Relaxed surfaces of Zr8C5 (R-3m)

Miller indices refer to the conventional cell with roughly a = 6.7 Å, c = 16.3 Å. A slab's termination, or an adsorbate's site, needn't be the most stable one. Unless it was free, the lattice is the bulk crystal's, which may come from another functional.

A (13-44) slab (35 C and 56 Zr atoms), relaxed in r2SCAN with the first 33 atoms held:
91
Lattice="9.4234 0 0 0.0114 14.8971 0 0 0 25.5076" pbc="T T F"
Zr 2.296 6.041 11.242
Zr 2.366 13.484 11.245
Zr 7.133 5.881 11.321
C 9.426 5.961 11.282
Zr 7.075 13.335 11.319
C 4.72 13.41 11.282
C 9.432 13.41 11.282
C 2.354 0.747 12.027
Zr 4.652 0.765 11.971
Zr 0.063 8.141 12.007
C 2.36 8.196 12.027
Zr 4.657 8.251 12.047
Zr 0.057 0.73 12.083
Zr 7.069 3.056 12.735
Zr 7.01 10.51 12.732
Zr 2.354 2.908 12.809
C 4.712 2.982 12.772
C 9.423 2.982 12.772
Zr 2.424 10.351 12.812
C 4.717 10.431 12.772
C 7.069 5.217 13.517
Zr 9.366 5.234 13.461
Zr 4.777 12.611 13.497
C 7.075 12.666 13.517
Zr 9.372 12.721 13.537
Zr 4.772 5.2 13.573
Zr 2.29 0.083 14.222
Zr 2.36 7.526 14.225
C 9.421 0.004 14.262
Zr 7.069 7.378 14.299
C 4.715 7.452 14.262
C 9.426 7.452 14.262
Zr 7.139 14.821 14.302
Zr 9.235 2.539 7.566
Zr 4.829 2.474 7.655
C 7.044 2.512 7.653
C 9.402 4.499 8.248
C 4.677 4.499 8.32
Zr 2.125 12.131 8.292
Zr 2.335 4.567 8.42
Zr 7.25 11.915 8.416
C 9.396 12.161 8.352
Zr 7.037 4.547 8.476
C 2.34 6.734 9.012
C 2.334 14.123 9.027
Zr 0.073 6.702 9.144
Zr 4.591 6.695 9.102
Zr 4.649 14.114 9.194
Zr 0.017 14.153 9.204
C 4.717 1.472 9.676
Zr 7.006 1.61 9.711
Zr 2.43 1.383 9.751
C 4.754 8.861 9.796
Zr 7.07 8.947 9.765
C 9.379 8.899 9.835
Zr 2.357 8.827 9.852
Zr 9.398 11.161 10.442
Zr 4.797 11.112 10.529
C 7.084 11.135 10.486
Zr 4.753 3.676 10.569
C 7.07 3.735 10.559
Zr 9.379 3.775 10.594
Zr 4.66 9.688 14.942
Zr 0.042 2.223 15.026
Zr 0.042 9.673 14.98
C 2.358 9.679 14.967
C 2.362 2.28 15.063
Zr 4.689 2.371 15.089
Zr 6.988 4.611 15.723
Zr 2.349 11.82 15.738
Zr 2.496 4.464 15.787
C 4.712 4.577 15.755
Zr 7.088 11.987 15.759
C 0.022 11.915 15.855
C 4.698 11.889 15.881
Zr 4.781 6.721 16.355
Zr 9.371 6.803 16.37
Zr 4.826 14.131 16.442
Zr 9.381 14.205 16.391
C 7.081 6.728 16.527
C 7.089 14.18 16.493
C 4.709 1.276 17.072
C 0.002 1.38 17.139
Zr 2.367 1.518 17.107
Zr 2.281 8.925 17.088
Zr 7.063 1.298 17.221
Zr 7.192 8.825 17.205
C 9.417 8.908 17.215
Zr 0.136 11.018 17.837
C 2.355 10.99 17.837
Zr 4.511 11.053 17.848

A (21-34) slab (30 C and 48 Zr atoms), relaxed in r2SCAN with the first 39 atoms held:
78
Lattice="6.6614 0 0 0.0081 16.3252 0 0 0 29.4281" pbc="T T F"
Zr 0.095 1.322 12.258
Zr 3.254 1.357 12.308
C 0.008 5.44 12.309
C 3.339 5.44 12.309
Zr 3.424 9.522 12.311
C 0.012 13.602 12.309
Zr 6.583 9.557 12.361
Zr 1.714 4.08 13.199
Zr 5.048 12.173 13.248
Zr 4.964 4.147 13.295
C 5.006 8.16 13.271
Zr 1.637 12.241 13.344
C 1.679 16.323 13.271
C 3.339 2.718 14.233
Zr 3.43 6.763 14.182
Zr 6.589 6.799 14.232
C 0.012 10.881 14.233
C 3.343 10.881 14.233
Zr 0.097 14.963 14.234
Zr 3.256 14.998 14.284
Zr 5.048 9.521 15.123
Zr 1.714 1.289 15.172
C 5.006 5.439 15.195
Zr 1.637 9.588 15.218
C 1.679 13.601 15.195
Zr 4.964 1.357 15.267
Zr 0.103 12.204 16.105
Zr 3.424 4.079 16.158
Zr 6.583 4.114 16.208
C 0.012 8.159 16.157
Zr 3.262 12.24 16.156
C 0.016 16.322 16.157
C 3.347 16.322 16.157
Zr 1.722 14.962 17.046
C 5.006 2.717 17.119
Zr 5.048 6.73 17.095
C 1.679 10.88 17.119
Zr 4.972 15.03 17.142
Zr 1.637 6.798 17.191
C 4.955 16.097 7.842
Zr 3.429 14.899 8.635
Zr 6.516 14.926 8.576
Zr 4.979 1.184 9.419
Zr 1.667 1.272 9.523
C 4.998 13.542 9.503
C 1.635 5.343 9.724
C 6.66 -0.001 10.38
Zr 0.079 4.114 10.446
Zr 3.226 4.138 10.391
Zr 3.507 12.161 10.397
C 3.334 16.307 10.377
Zr 6.603 12.294 10.52
C 1.669 2.701 11.298
Zr 1.666 6.691 11.348
C 5.018 10.862 11.331
Zr 1.62 15.003 11.38
Zr 5.032 14.95 11.392
Zr 5.01 6.75 11.454
Zr 3.464 1.312 18.014
Zr 3.252 9.531 18.048
Zr 6.601 1.356 18.067
C 3.341 5.447 18.081
C 0.017 5.465 18.092
Zr 0.088 9.507 18.065
C 3.397 13.61 18.076
Zr 5.092 4.074 18.943
C 1.664 8.164 19.027
Zr 1.72 12.168 18.96
Zr 4.955 12.221 19.049
Zr 1.642 4.17 19.069
C 0.062 2.827 19.626
C 3.35 10.92 19.92
Zr 0.142 6.772 19.955
Zr 3.253 6.832 19.981
C 6.641 10.964 19.959
Zr 1.78 9.572 20.809
Zr 4.943 9.634 20.835
C 3.399 8.348 21.514

A (11-26) slab (25 C and 40 Zr atoms), relaxed in r2SCAN with the first 19 atoms held:
65
Lattice="9.4234 0 0 4.7089 10.5383 0 0 0 25.6693" pbc="T T F"
Zr 9.492 4.193 11.713
Zr 7.139 9.518 11.681
C 2.366 4.22 11.765
Zr 4.663 4.248 11.817
C 9.432 9.489 11.765
Zr 11.725 9.461 11.849
Zr 2.366 2.139 12.74
C 4.723 2.113 12.818
C 9.435 2.113 12.818
Zr 4.663 7.329 12.843
Zr 9.492 7.435 12.793
C 11.789 7.382 12.818
Zr 7.08 2.087 12.897
Zr 2.43 5.303 13.787
Zr 9.492 10.517 13.82
C 7.08 0.006 13.872
Zr 9.378 0.033 13.923
C 4.723 5.275 13.872
Zr 7.016 5.247 13.956
Zr 4.933 1.831 7.632
C 7.094 1.779 7.693
Zr 9.282 1.891 7.703
C 4.71 10.513 8.619
C 9.481 10.507 8.577
Zr 2.378 0.005 8.743
Zr 9.248 5.204 8.738
Zr 4.89 5.343 8.715
Zr 11.808 10.412 8.704
C 7.042 5.188 8.821
Zr 7.068 3.115 9.534
C 9.414 3.15 9.584
Zr 2.298 3.127 9.696
Zr 4.844 8.507 9.728
C 7.09 8.532 9.684
Zr 9.357 8.507 9.744
C 4.741 6.331 10.636
C 9.427 6.314 10.576
Zr 7.082 6.436 10.645
C 2.379 1.076 10.716
Zr 9.491 1.109 10.741
Zr 4.676 1.011 10.781
Zr 11.8 6.326 10.763
Zr 11.786 8.481 14.847
Zr 9.427 3.049 14.941
Zr 4.771 3.191 14.888
Zr 7.075 8.381 14.925
C 9.409 8.446 14.887
C 4.738 8.458 14.905
C 7.068 3.152 15.016
C 10.786 4.559 15.778
Zr 7.166 1.041 15.876
Zr 4.774 6.343 15.928
Zr 9.449 6.368 15.926
C 9.438 0.99 16.019
C 7.08 6.283 16.028
Zr 2.231 0.973 16.093
C 4.779 4.284 16.909
Zr 6.889 4.265 16.933
Zr 4.768 9.432 16.873
Zr 9.366 9.444 16.856
C 7.076 9.482 17.013
Zr 2.701 4.16 17.302
Zr 7.21 7.495 17.915
C 9.423 7.53 17.935
Zr 11.499 7.332 18.01

A (11-29) slab (35 C and 56 Zr atoms), relaxed in r2SCAN with the first 35 atoms held:
91
Lattice="11.5425 0 0 1.9245 11.3833 0 0 0 26.0485" pbc="T T F"
C 3.851 4.227 11.024
C 9.623 4.227 11.024
C 4.814 9.919 11.024
Zr 1.979 5.52 11.326
Zr 2.914 11.166 11.363
Zr 7.7 5.503 11.501
Zr 8.589 11.207 11.46
C 4.814 1.138 11.82
C 5.776 6.829 11.82
Zr 3.851 8.155 12.139
Zr 2.963 2.451 12.18
Zr 8.638 2.492 12.277
Zr 9.572 8.139 12.314
C 6.738 3.739 12.616
C 1.929 9.431 12.616
C 7.7 9.431 12.616
Zr 5.828 10.723 12.918
Zr 4.838 4.987 12.955
Zr 10.514 5.028 13.052
Zr 11.55 10.707 13.093
C 7.7 0.65 13.412
C 8.663 6.341 13.412
Zr 5.776 1.975 13.731
Zr 6.812 7.655 13.772
Zr 11.497 1.959 13.906
Zr 12.487 7.696 13.869
C 3.854 3.251 14.208
C 9.625 3.251 14.208
C 10.587 8.943 14.208
Zr 7.753 4.544 14.511
Zr 8.687 10.19 14.548
Zr 2.82 10.231 14.645
Zr 1.932 4.527 14.685
C 10.587 0.162 15.004
C 11.549 5.853 15.004
Zr 11.385 3.894 7.622
Zr 12.279 9.568 7.634
C 9.518 4.993 7.928
C 10.45 10.69 8.008
C 3.7 5.299 8.091
Zr 6.719 0.458 8.22
Zr 7.822 6.17 8.169
Zr 0.926 0.881 8.406
Zr 1.942 6.514 8.365
C 10.634 2.151 8.672
C 11.541 7.907 8.697
Zr 2.897 3.518 9.033
Zr 9.569 9.007 9.117
Zr 3.778 9.123 9.108
Zr 8.743 3.376 9.192
C 0.96 4.75 9.379
C 1.901 10.438 9.367
C 7.741 10.393 9.407
Zr 9.633 0.386 9.659
Zr 10.569 5.991 9.737
Zr 4.762 6.001 9.849
Zr 3.853 0.291 9.921
C 1.909 1.611 10.205
C 2.886 7.341 10.229
Zr 11.581 3.005 10.608
Zr 12.573 8.651 10.648
Zr 5.724 2.92 10.692
Zr 6.715 8.646 10.675
Zr 9.626 7.181 15.329
Zr 2.824 1.492 15.371
Zr 8.701 1.488 15.374
Zr 3.777 7.11 15.44
C 0.924 2.743 15.837
C 1.921 8.43 15.825
C 7.729 8.487 15.891
Zr 10.572 4.016 16.112
Zr 11.591 9.74 16.096
Zr 5.739 9.655 16.238
Zr 4.769 3.956 16.25
C 2.906 5.308 16.662
C 3.862 10.997 16.667
Zr 6.668 6.679 16.808
Zr 11.465 1.028 16.949
Zr 12.557 6.639 16.876
Zr 5.743 1.081 16.99
C 3.801 2.188 17.33
C 9.453 2.433 17.262
C 4.77 7.888 17.334
Zr 2.946 9.195 17.639
Zr 8.525 9.398 17.638
Zr 1.998 3.485 17.662
Zr 7.772 3.741 17.777
C 6.828 10.719 17.922
C 5.861 5.014 17.975
Zr 3.043 0.437 18.353
Zr 4.067 6.117 18.395

A (12-38) slab (35 C and 56 Zr atoms), relaxed in r2SCAN with the first 39 atoms held:
91
Lattice="9.4234 0 0 -0.0057 14.9025 0 0 0 24.8177" pbc="T T F"
Zr 2.424 6.006 10.479
Zr 7.069 13.454 10.485
Zr 7.01 5.926 10.639
C 4.717 5.966 10.559
C 0.003 13.417 10.559
Zr 2.36 13.38 10.633
C 4.715 13.417 10.559
Zr 0.063 11.162 11.249
C 7.075 3.731 11.304
Zr 9.372 3.675 11.321
Zr 4.777 3.787 11.287
C 2.36 11.182 11.304
Zr 4.657 11.202 11.359
C 0.009 1.496 12.049
Zr 7.139 1.536 11.969
C 0.006 8.947 12.049
C 4.717 8.947 12.049
Zr 2.36 8.984 11.975
Zr 2.302 1.456 12.128
Zr 7.075 8.91 12.123
Zr 4.777 6.692 12.738
C 7.075 6.712 12.794
Zr 9.372 6.732 12.849
Zr 4.657 14.108 12.811
Zr 0.063 14.219 12.776
C 2.36 14.164 12.794
C 0.009 4.477 13.538
C 4.72 4.477 13.538
Zr 7.075 4.514 13.464
C 4.717 11.928 13.538
Zr 2.424 11.968 13.459
Zr 2.366 4.44 13.612
Zr 7.01 11.889 13.618
Zr 0.069 2.222 14.228
C 2.366 2.242 14.283
Zr 4.663 2.262 14.338
Zr 9.372 9.637 14.3
Zr 4.777 9.749 14.266
C 7.075 9.693 14.283
Zr 7.127 7.279 7.569
C 4.739 14.656 7.623
Zr 2.654 14.817 7.59
C 9.403 7.218 7.746
Zr 2.324 7.302 7.699
C 4.92 7.329 7.702
Zr 6.943 14.735 7.671
C 2.388 5.208 8.278
C 7.096 12.647 8.288
Zr 0.102 5.135 8.363
Zr 4.674 5.227 8.421
Zr 4.776 12.661 8.49
Zr 9.397 12.699 8.476
Zr 7.221 10.52 9.005
C 0.077 3.004 9.086
C 4.691 3.026 9.122
Zr 2.396 3.063 9.068
C 0.016 10.545 9.069
Zr 7.068 2.994 9.176
Zr 2.272 10.432 9.16
Zr 4.763 0.756 9.703
C 7.083 0.789 9.72
C 2.365 8.228 9.718
Zr 0.031 8.32 9.729
Zr 9.372 0.794 9.801
Zr 4.685 8.168 9.776
Zr 2.363 0.048 15.003
Zr 7.157 7.491 15.009
C 0.022 7.444 15.139
Zr 7.062 14.805 15.11
C 9.407 14.901 15.129
C 4.741 0.011 15.165
Zr 2.338 7.349 15.247
Zr 0.076 5.209 15.636
Zr 4.666 5.142 15.679
Zr 4.79 12.624 15.684
C 7.064 12.601 15.747
Zr 9.314 12.614 15.695
C 2.36 5.155 15.768
Zr 2.45 3.038 16.419
Zr 7.065 10.469 16.4
Zr 2.336 10.555 16.438
C 4.73 3.027 16.533
Zr 6.984 3.097 16.506
C 0.012 10.464 16.539
C 4.663 10.46 16.569
Zr 9.265 0.842 17.09
Zr 4.883 0.917 17.131
C 7.098 1.045 17.079
Zr 0.147 8.42 17.171
C 2.342 8.52 17.174
Zr 4.507 8.484 17.257

A (12-32) slab (25 C and 40 Zr atoms), relaxed in r2SCAN with the first 26 atoms held:
65
Lattice="9.4234 0 0 -4.7031 10.5332 0 0 0 24.5649" pbc="T T F"
Zr 7.069 4.136 10.741
C 0.003 4.214 10.714
C 4.715 4.214 10.714
Zr 2.36 4.293 10.688
Zr 4.777 9.429 10.687
C -2.349 9.481 10.714
Zr -0.051 9.532 10.742
Zr 7.005 1.139 11.74
Zr 4.657 6.346 11.715
Zr 2.419 0.97 11.796
C 4.712 1.054 11.768
Zr 0.063 6.296 11.821
C 2.36 6.321 11.768
Zr 4.772 3.11 12.795
Zr -0.057 3.213 12.85
C 7.069 3.161 12.822
Zr 2.36 8.35 12.848
C 0.006 8.428 12.822
C 4.717 8.428 12.822
Zr -2.349 8.507 12.796
Zr 4.652 0.027 13.823
Zr 2.296 5.353 13.848
C 2.354 0.002 13.876
Zr -2.29 5.184 13.904
C 0.003 5.269 13.876
Zr -4.646 10.51 13.929
C -0.033 3.389 7.637
Zr 2.12 3.389 7.563
C -2.36 8.634 7.648
Zr -0.175 8.67 7.573
Zr 7.247 3.149 7.672
Zr 4.85 8.591 7.658
Zr 7.066 0.031 8.644
C 2.328 5.244 8.582
C 0.003 10.5 8.554
C 4.685 10.474 8.617
Zr 4.645 5.204 8.746
Zr -2.366 10.529 8.748
Zr 0.011 5.246 8.766
C 4.729 7.355 9.543
Zr -0.033 2.122 9.583
C 7.078 2.084 9.613
Zr 2.433 7.273 9.599
Zr -2.395 7.479 9.589
Zr 4.791 2.073 9.658
Zr 2.348 2.039 14.909
Zr 0.054 7.349 14.925
C 0.022 2.114 15.038
C 4.696 2.085 15.044
Zr 7.084 2.188 14.953
C 2.365 7.406 14.984
Zr 4.691 7.488 15.026
Zr 4.817 4.22 15.925
Zr -0.047 4.297 15.889
Zr -2.397 9.546 15.893
C 7.08 4.249 15.985
Zr 2.492 9.451 16.001
C 4.717 9.578 15.995
Zr 0.143 0.994 16.909
C 2.371 0.963 16.889
Zr 4.523 1.054 16.907
C 4.708 6.148 16.854
C -0.025 6.252 16.916
Zr 2.379 6.368 16.904
Zr -2.36 6.131 17.005

A (10-17) slab (25 C and 40 Zr atoms), relaxed in r2SCAN with the first 28 atoms held:
65
Lattice="6.6654 0 0 -3.3327 14.525 0 0 0 27.3447" pbc="T T F"
Zr -1.624 8.837 11.334
Zr 1.624 8.837 11.334
C 3.333 3.82 11.822
C -1.666 11.082 11.822
C 1.666 11.082 11.822
Zr -1.709 13.328 12.309
Zr 1.709 13.328 12.309
Zr 3.333 6.092 12.442
Zr 0 6.153 12.463
C 0 8.406 12.902
C 3.333 8.406 12.902
Zr 0 10.658 13.341
Zr 3.333 10.719 13.362
Zr 1.709 3.484 13.495
Zr 4.957 3.484 13.495
C 1.666 5.729 13.983
C 4.999 5.729 13.983
C 3.333 12.992 13.983
Zr -1.624 7.975 14.47
Zr 1.624 7.975 14.47
Zr 0 0.74 14.603
Zr 3.333 0.801 14.624
C 0 3.053 15.063
C 3.333 3.053 15.063
Zr 3.333 5.305 15.502
Zr 0 5.367 15.523
Zr -1.709 12.656 15.656
Zr 1.709 12.656 15.656
C 0 0.239 7.768
Zr 0 2.215 8.232
Zr 3.333 2.265 8.248
C 3.333 4.257 8.718
Zr -1.729 14.186 9.19
Zr 1.729 14.186 9.19
C 1.661 1.911 9.699
C 5.004 1.911 9.699
C 0 9.307 9.978
Zr 1.793 4.167 10.209
Zr 4.872 4.167 10.209
Zr 0 11.437 10.289
Zr 3.333 11.488 10.293
C 3.333 13.739 10.743
C 0 13.757 10.76
Zr 0 1.518 11.261
Zr 3.333 1.495 11.273
C 0 7.591 16.15
C 1.671 0.4 16.177
C 4.994 0.4 16.177
Zr 1.644 2.664 16.55
Zr 5.022 2.664 16.55
Zr 0 9.879 16.71
Zr 3.333 10.009 16.749
C 0 12.226 17.224
C 3.333 12.24 17.264
Zr 0 14.451 17.647
Zr 3.333 14.478 17.68
Zr -1.619 7.247 17.808
Zr 1.619 7.247 17.808
C -1.676 9.542 18.275
C 1.676 9.542 18.275
Zr -1.627 11.776 18.707
Zr 1.627 11.776 18.707
C 3.333 7.164 19.155
Zr 0 9.13 19.691
Zr 3.333 9.112 19.714
